Relaxed structures from a DFT study of gaseous HfF2; name: hafnium difluoride

They can include metastable forms and fragments. An ion may have rearranged or come apart. Learned potentials proposed many of the starting structures.

The neutral form of HfF2 (2 F and 1 Hf atoms, singlet), relaxed in ωB97X-D3(BJ):
3
pbc="F F F"
Hf -0.279 0.258 -0.383
F -0.668 0.78 1.392
F 0.946 -1.038 -1.01

The cation of HfF2 (2 F and 1 Hf atoms, charge +1, doublet), relaxed in ωB97X-D3(BJ):
3
pbc="F F F"
Hf -0.256 0.437 -0.5
F -0.579 0.569 1.299
F 0.835 -1.005 -0.799

The anion of HfF2 (2 F and 1 Hf atoms, charge -1, doublet), relaxed in ωB97X-D3(BJ):
3
pbc="F F F"
Hf -0.073 0.047 -0.088
F -0.976 0.983 1.404
F 1.049 -1.03 -1.316
